Relaxed crystal structures

KLiNd2Mo4O16 (C2/c), relaxed in r2SCAN+rVV10:
{"group": "C2/c", "cell": {"a": 5.265, "b": 12.816, "c": 19.264, "beta": 92.12}, "sites": [["K", "4e", 0, 0.0332, 0.25], ["Li", "4e", 0, 0.3154, 0.25], ["Nd", "8f", 0.0016, 0.1465, 0.4657], ["Mo", "8f", 0.0015, 0.255, 0.6533], ["Mo", "8f", 0.0095, 0.4384, 0.0952], ["O", "8f", 0.1277, 0.409, 0.3269], ["O", "8f", 0.147, 0.1391, 0.8239], ["O", "8f", 0.1487, 0.3326, 0.0455], ["O", "8f", 0.1614, 0.2387, 0.5709], ["O", "8f", 0.2222, 0.4565, 0.606], ["O", "8f", 0.2295, 0.2919, 0.7166], ["O", "8f", 0.2427, 0.3494, 0.8623], ["O", "8f", 0.2459, 0.0188, 0.5389]]}

KAlMo2O8 (P-3m1), relaxed in r2SCAN+rVV10:
{"group": "P-3m1", "cell": {"a": 5.538, "c": 6.88}, "sites": [["K", "1b", 0, 0, 0.5], ["Al", "1a", 0, 0, 0], ["Mo", "2d", "1/3", "2/3", 0.2438], ["O", "2d", "1/3", "2/3", 0.4945], ["O", "6i", 0.1578, 0.8422, 0.1621]]}

KVMoO6 (Cm), relaxed in r2SCAN+rVV10:
{"group": "Cm", "cell": {"a": 9.274, "b": 3.665, "c": 7.84, "beta": 106.04}, "sites": [["K", "2a", 0, 0, 0], ["V", "2a", 0.179, 0, 0.6493], ["Mo", "2a", 0.8265, 0, 0.398], ["O", "2a", 0.006, 0, 0.671], ["O", "2a", 0.9919, 0, 0.3378], ["O", "2a", 0.2861, 0, 0.8513], ["O", "2a", 0.6946, 0, 0.1958], ["O", "2a", 0.3139, 0, 0.4683], ["O", "2a", 0.6945, 0, 0.5801]]}

KAsTeO6 (P312), relaxed in r2SCAN+rVV10:
{"group": "P312", "cell": {"a": 5.006, "c": 5.954}, "sites": [["K", "1a", 0, 0, 0], ["As", "1d", "1/3", "2/3", 0.5], ["Te", "1f", "2/3", "1/3", 0.5], ["O", "6l", 0.3744, 0.9868, 0.3215]]}

KAsTeO6 (Imma), relaxed in r2SCAN+rVV10:
{"group": "Imma", "cell": {"a": 7.047, "b": 6.729, "c": 9.728}, "sites": [["K", "4e", 0, 0.25, 0.6439], ["As", "4a", 0, 0, 0], ["Te", "4c", 0.25, 0.25, 0.25], ["O", "4e", 0, 0.25, 0.9373], ["O", "4e", 0, 0.25, 0.3342], ["O", "16j", 0.1896, 0.0399, 0.1264]]}

K2LiAs3Te3O18 (P3), relaxed in r2SCAN+rVV10:
{"group": "P3", "cell": {"a": 8.657, "c": 5.843}, "sites": [["K", "1b", "1/3", "2/3", 0], ["K", "1c", "2/3", "1/3", 0.0007], ["Li", "1a", 0, 0, 0.1804], ["As", "3d", 0.3338, 0.3324, 0.5022], ["Te", "3d", 0.3336, 0.001, 0.5019], ["O", "3d", 0.1172, 0.871, 0.3186], ["O", "3d", 0.4542, 0.5321, 0.3186], ["O", "3d", 0.7863, 0.2002, 0.3197], ["O", "3d", 0.8801, 0.7466, 0.6839], ["O", "3d", 0.2147, 0.4152, 0.6762], ["O", "3d", 0.5458, 0.0787, 0.684]]}

K2LiAs3Te3O18 (P321), relaxed in r2SCAN+rVV10:
{"group": "P321", "cell": {"a": 8.659, "c": 11.203}, "sites": [["K", "1a", 0, 0, 0], ["K", "1b", 0, 0, 0.5], ["K", "2d", "1/3", "2/3", 0.4999], ["Li", "2d", "1/3", "2/3", 0.0379], ["As", "6g", 0.3329, 0.3338, 0.2345], ["Te", "6g", 0.3341, 0.0007, 0.2339], ["O", "6g", 0.1215, 0.8648, 0.1408], ["O", "6g", 0.4496, 0.538, 0.1405], ["O", "6g", 0.7853, 0.2004, 0.1388], ["O", "6g", 0.8797, 0.7461, 0.3286], ["O", "6g", 0.2113, 0.4113, 0.3307], ["O", "6g", 0.5471, 0.0799, 0.328]]}

K4Li3As7Te7O42 (P3), relaxed in r2SCAN+rVV10:
{"group": "P3", "cell": {"a": 13.22, "c": 5.759}, "sites": [["K", "1a", 0, 0, 0], ["K", "3d", 0.7134, 0.142, -0.0016], ["Li", "3d", 0.2857, 0.8564, 0.1711], ["As", "1b", "1/3", "2/3", 0.511], ["As", "3d", 0.617, 0.523, 0.4988], ["As", "3d", 0.0487, 0.8105, 0.5022], ["Te", "1c", "2/3", "1/3", 0.4921], ["Te", "3d", 0.9525, 0.1905, 0.5009], ["Te", "3d", 0.3811, 0.4776, 0.5057], ["O", "3d", 0.105, 0.9407, 0.3166], ["O", "3d", 0.3855, 0.7985, 0.3222], ["O", "3d", 0.673, 0.6577, 0.3148], ["O", "3d", 0.9652, 0.5145, 0.3154], ["O", "3d", 0.2454, 0.3734, 0.3177], ["O", "3d", 0.5342, 0.2237, 0.3081], ["O", "3d", 0.8194, 0.0826, 0.3152], ["O", "3d", 0.95, 0.8368, 0.6856], ["O", "3d", 0.2366, 0.6963, 0.6879], ["O", "3d", 0.5222, 0.5515, 0.6885], ["O", "3d", 0.8068, 0.4099, 0.6781], ["O", "3d", 0.0926, 0.2664, 0.6869], ["O", "3d", 0.3811, 0.1262, 0.6749], ["O", "3d", 0.6654, 0.9814, 0.6799]]}

K4Li3As7Te7O42 (P3), relaxed in r2SCAN:
{"group": "P3", "cell": {"a": 13.242, "c": 5.949}, "sites": [["K", "1a", 0, 0, 0], ["K", "3d", 0.7131, 0.1415, -0.0017], ["Li", "3d", 0.2858, 0.8563, 0.1956], ["As", "1b", "1/3", "2/3", 0.5115], ["As", "3d", 0.6174, 0.5229, 0.4991], ["As", "3d", 0.0486, 0.8107, 0.502], ["Te", "1c", "2/3", "1/3", 0.4926], ["Te", "3d", 0.9523, 0.1902, 0.5007], ["Te", "3d", 0.3814, 0.4773, 0.5062], ["O", "3d", 0.1052, 0.9408, 0.3211], ["O", "3d", 0.3858, 0.7986, 0.3283], ["O", "3d", 0.6731, 0.6575, 0.3213], ["O", "3d", 0.9649, 0.5143, 0.3208], ["O", "3d", 0.2456, 0.3733, 0.3242], ["O", "3d", 0.534, 0.2241, 0.3144], ["O", "3d", 0.8192, 0.0826, 0.3208], ["O", "3d", 0.9502, 0.8374, 0.6795], ["O", "3d", 0.2361, 0.6956, 0.6816], ["O", "3d", 0.5225, 0.5511, 0.6821], ["O", "3d", 0.8066, 0.4099, 0.673], ["O", "3d", 0.0925, 0.2659, 0.6799], ["O", "3d", 0.3809, 0.1264, 0.6697], ["O", "3d", 0.6658, 0.9818, 0.6747]]}

K4Li3As7Te7O42 (P312), relaxed in r2SCAN+rVV10:
{"group": "P312", "cell": {"a": 4.979, "c": 37.825}, "sites": [["Li", "1a", 0, 0, 0], ["Li", "2g", 0, 0, 0.1228], ["K", "2g", 0, 0, 0.2628], ["K", "2g", 0, 0, 0.4209], ["As", "2h", "1/3", "2/3", 0.0614], ["As", "2h", "1/3", "2/3", 0.1843], ["As", "2h", "1/3", "2/3", 0.3419], ["As", "1d", "1/3", "2/3", 0.5], ["Te", "2i", "2/3", "1/3", 0.0614], ["Te", "2i", "2/3", "1/3", 0.1839], ["Te", "2i", "2/3", "1/3", 0.3419], ["Te", "1f", "2/3", "1/3", 0.5], ["O", "6l", 0.3609, 0.9867, 0.0339], ["O", "6l", 0.0132, 0.6389, 0.0889], ["O", "6l", 0.3571, 0.986, 0.1567], ["O", "6l", 0.0126, 0.6235, 0.2123], ["O", "6l", 0.3729, 0.9867, 0.3138], ["O", "6l", 0.0133, 0.6271, 0.37], ["O", "6l", 0.3729, 0.9867, 0.4719]]}

KNaAs2Te2O12 (P2), relaxed in r2SCAN+rVV10:
{"group": "P2", "cell": {"a": 5.002, "b": 8.664, "c": 5.579, "beta": 89.85}, "sites": [["K", "1a", 0, 0, 0], ["Na", "1c", 0.5, 0.5004, 0], ["As", "1b", 0, 0.3346, 0.5], ["As", "1d", 0.5, 0.8325, 0.5], ["Te", "1d", 0.5, 0.1682, 0.5], ["Te", "1b", 0, 0.6655, 0.5], ["O", "2e", 0.3855, 0.9937, 0.3094], ["O", "2e", 0.8209, 0.1951, 0.3129], ["O", "2e", 0.7998, 0.812, 0.3129], ["O", "2e", 0.8754, 0.4935, 0.3102], ["O", "2e", 0.3205, 0.6915, 0.3071], ["O", "2e", 0.302, 0.3154, 0.3072]]}

KNb3O8 (Pmmn), relaxed in r2SCAN+rVV10:
{"group": "Pmmn", "origin": 2, "cell": {"a": 3.796, "b": 8.984, "c": 10.813}, "sites": [["K", "2b", 0.25, 0.75, 0.44], ["Nb", "2a", 0.25, 0.25, 0.0149], ["Nb", "4e", 0.25, 0.5598, 0.7679], ["O", "2b", 0.25, 0.75, 0.9324], ["O", "2b", 0.25, 0.75, 0.682], ["O", "4e", 0.25, 0.4075, 0.1806], ["O", "4e", 0.25, 0.4391, 0.6412], ["O", "4e", 0.25, 0.4058, 0.9084]]}

KNb3O8 (P21/m), relaxed in r2SCAN+rVV10:
{"group": "P2_1/m", "cell": {"a": 8.991, "b": 3.795, "c": 10.786, "beta": 94}, "sites": [["K", "2e", 0.7863, 0.25, 0.4421], ["Nb", "2e", 0.2534, 0.25, 0.0147], ["Nb", "2e", 0.5409, 0.25, 0.7654], ["Nb", "2e", 0.9205, 0.25, 0.7685], ["O", "2e", 0.7447, 0.25, 0.9322], ["O", "2e", 0.7243, 0.25, 0.6801], ["O", "2e", 0.422, 0.25, 0.182], ["O", "2e", 0.1074, 0.25, 0.1804], ["O", "2e", 0.4056, 0.25, 0.6416], ["O", "2e", 0.0263, 0.25, 0.6379], ["O", "2e", 0.4007, 0.25, 0.9089], ["O", "2e", 0.089, 0.25, 0.9067]]}

NaAsTeO6 (P312), relaxed in r2SCAN+rVV10:
{"group": "P312", "cell": {"a": 4.985, "c": 5.071}, "sites": [["Na", "1a", 0, 0, 0], ["As", "1d", "1/3", "2/3", 0.5], ["Te", "1f", "2/3", "1/3", 0.5], ["O", "6l", 0.3687, 0.9867, 0.2924]]}

KNaAs2Te2O12 (P312), relaxed in r2SCAN+rVV10:
{"group": "P312", "cell": {"a": 4.995, "c": 11.027}, "sites": [["K", "1a", 0, 0, 0], ["Na", "1b", 0, 0, 0.5], ["As", "2h", "1/3", "2/3", 0.2699], ["Te", "2i", "2/3", "1/3", 0.2703], ["O", "6l", 0.3749, 0.987, 0.1737], ["O", "6l", 0.0135, 0.6319, 0.3656]]}

KNaAs2Te2O12 (P-3), relaxed in r2SCAN+rVV10:
{"group": "P-3", "cell": {"a": 4.996, "c": 11.015}, "sites": [["K", "1a", 0, 0, 0], ["Na", "1b", 0, 0, 0.5], ["As", "2d", "1/3", "2/3", 0.2698], ["Te", "2d", "2/3", "1/3", 0.2708], ["O", "6g", 0.3751, 0.9872, 0.1738], ["O", "6g", 0.014, 0.6321, 0.3658]]}
